Relaxed point defects in SrCaZnBi2 (Cmc21)

Each is one defect in a periodic cell, named by the atoms that it adds and removes. Nearby atoms may have rearranged, and its site needn't be the most stable one. Unless it was free, the lattice is the bulk crystal's, which may come from another functional.

La in place of one Ca atom (Bi20Ca9LaSr10Zn10, atomic moments summing to 0.4 μB), relaxed in r2SCAN+rVV10:
50
Lattice="-2.345 -8.9554 -7.3274 2.345 -8.9554 7.3274 -9.3801 0 7.3274" pbc="T T T"
La -2.356 -8.707 -5.231
Sr -2.349 -12.605 -3.575
Bi -4.72 -10.197 -3.488
Bi -2.355 -6.013 -3.408
Zn -4.693 -7.367 -2.69
Ca -7.036 -9.205 -1.529
Ca -2.344 -9.22 -1.519
Sr -4.695 -14.288 0.043
Sr -7.003 -5.332 0.022
Bi -4.686 -7.751 0.138
Bi 0 -7.754 0.128
Bi -9.342 -7.732 0.113
Sr -2.328 -5.331 0.104
Bi -7.017 -11.892 0.201
Bi -2.332 -11.895 0.198
Bi 0.016 -2.892 0.204
Zn -9.343 -10.585 0.962
Zn -4.689 -10.556 0.956
Zn 0.008 -10.574 0.955
Zn -2.382 -1.627 0.962
Ca -7.048 -8.701 2.131
Ca -2.343 -8.715 2.123
Sr -7.009 -12.592 3.705
Sr -2.349 -12.577 3.694
Sr -9.381 -3.612 3.694
Sr -4.725 -3.633 3.715
Bi -4.68 -14.983 3.836
Bi -9.35 -10.192 3.833
Bi -4.685 -10.157 3.785
Bi -0.002 -10.163 3.791
Bi -2.374 -6.022 3.842
Bi -7.061 -6.027 3.859
Zn -7.011 -16.296 4.597
Zn -9.365 -7.368 4.634
Zn -4.698 -7.345 4.624
Zn -0.006 -7.337 4.585
Ca -7.011 -9.21 5.801
Ca -2.353 -9.192 5.778
Sr -9.368 -14.268 7.288
Bi -0.036 -7.731 7.424
Sr -7.034 -5.334 7.37
Bi -7.002 -11.895 7.523
Bi -2.33 -11.883 7.517
Bi -4.697 -7.744 7.459
Zn -4.682 -10.554 8.289
Ca -7.037 -8.719 9.441
Ca -2.331 -8.715 9.446
Bi -4.689 -10.153 11.121
Bi -7.038 -6.03 11.158
Ca -7.025 -9.162 13.082

La in place of one Ca atom (Bi44Ca21LaSr22Zn22, charge +1), relaxed in r2SCAN+rVV10:
110
Lattice="14.0702 0 7.3274 11.7251 -8.9554 -7.3274 11.7251 8.9554 -7.3274" pbc="T T T"
La 23.458 0.261 -12.504
Sr 18.746 -3.643 -10.937
Bi 21.087 -1.205 -10.845
Bi 25.819 -1.207 -10.84
Bi 18.779 2.932 -10.79
Zn 16.422 1.613 -10.023
Zn 21.095 1.595 -9.994
Zn 25.83 1.595 -9.996
Ca 32.809 -0.255 -8.865
Ca 18.732 -0.259 -8.837
Ca 23.454 -0.271 -8.791
Ca 28.175 -0.264 -8.836
Sr 16.424 -5.322 -7.274
Sr 21.095 -5.342 -7.257
Sr 14.062 3.623 -7.27
Sr 18.756 3.62 -7.269
Bi 14.077 -7.749 -7.245
Bi 11.727 1.195 -7.204
Bi 16.413 1.198 -7.192
Bi 21.101 1.183 -7.187
Bi 25.807 1.184 -7.189
Bi 30.491 1.196 -7.194
Sr 23.441 3.622 -7.186
Bi 23.445 -2.954 -7.113
Bi 14.069 -2.933 -7.117
Bi 18.756 -2.939 -7.122
Bi 28.132 -2.943 -7.121
Bi 11.714 6.045 -7.093
Bi 16.408 6.019 -7.119
Zn 11.72 -1.605 -6.374
Zn 16.422 -1.604 -6.371
Zn 21.101 -1.62 -6.362
Zn 25.798 -1.617 -6.353
Zn 30.471 -1.601 -6.361
Zn 14.1 7.337 -6.386
Ca 16.419 -8.699 -5.2
Ca 9.381 0.246 -5.196
Ca 14.072 0.243 -5.194
Ca 18.759 0.243 -5.187
Ca 23.454 0.24 -5.177
Ca 28.149 0.252 -5.182
Ca 32.829 0.256 -5.197
Sr 9.379 -3.621 -3.618
Sr 14.089 -3.62 -3.62
Sr 18.764 -3.63 -3.615
Sr 23.451 -3.631 -3.624
Sr 28.155 -3.628 -3.633
Sr 11.736 5.288 -3.559
Sr 16.446 5.307 -3.602
Sr 21.107 5.322 -3.624
Sr 25.808 5.321 -3.636
Bi 18.757 7.763 -3.552
Bi 16.428 -6.022 -3.464
Bi 21.11 -6.018 -3.479
Bi 25.804 -6.027 -3.496
Bi 7.033 -1.196 -3.542
Bi 11.723 -1.195 -3.544
Bi 16.418 -1.192 -3.538
Bi 21.106 -1.198 -3.535
Bi 25.799 -1.199 -3.529
Bi 30.488 -1.188 -3.535
Bi 9.382 2.932 -3.466
Bi 14.089 2.928 -3.464
Bi 18.78 2.928 -3.464
Bi 23.466 2.936 -3.461
Bi 28.157 2.94 -3.462
Bi 11.74 -6.009 -3.388
Zn 23.444 -7.358 -2.757
Zn 18.767 -7.353 -2.705
Zn 7.04 1.595 -2.704
Zn 11.726 1.602 -2.703
Zn 16.428 1.6 -2.697
Zn 21.117 1.598 -2.709
Zn 25.811 1.602 -2.712
Ca 4.705 -0.258 -1.541
Ca 9.376 -0.259 -1.528
Ca 14.068 -0.258 -1.533
Ca 18.763 -0.258 -1.524
Ca 23.453 -0.255 -1.521
Ca 28.146 -0.253 -1.524
Sr 25.789 -5.278 -0.042
Bi 23.443 -7.745 0.085
Sr 16.411 -5.334 0.062
Sr 21.083 -5.32 0.05
Bi 7.03 1.192 0.125
Bi 11.723 1.184 0.124
Bi 16.416 1.186 0.127
Bi 21.109 1.192 0.124
Sr 14.07 3.61 0.062
Sr 18.754 3.616 0.055
Sr 23.443 3.624 0.06
Bi 9.363 -2.941 0.196
Bi 14.059 -2.943 0.193
Bi 18.746 -2.937 0.201
Bi 23.433 -2.936 0.21
Bi 21.085 6.022 0.208
Zn 7.032 -1.599 0.943
Zn 11.718 -1.62 0.949
Zn 16.406 -1.614 0.94
Zn 23.407 7.343 0.932
Zn 21.095 -1.605 0.959
Ca 9.379 0.243 2.121
Ca 14.069 0.231 2.11
Ca 18.764 0.241 2.121
Sr 18.772 -3.637 3.697
Bi 11.717 -1.202 3.785
Bi 16.42 -1.201 3.779
Bi 18.77 2.928 3.852
Zn 16.425 1.597 4.562
Ca 14.069 -0.258 5.745
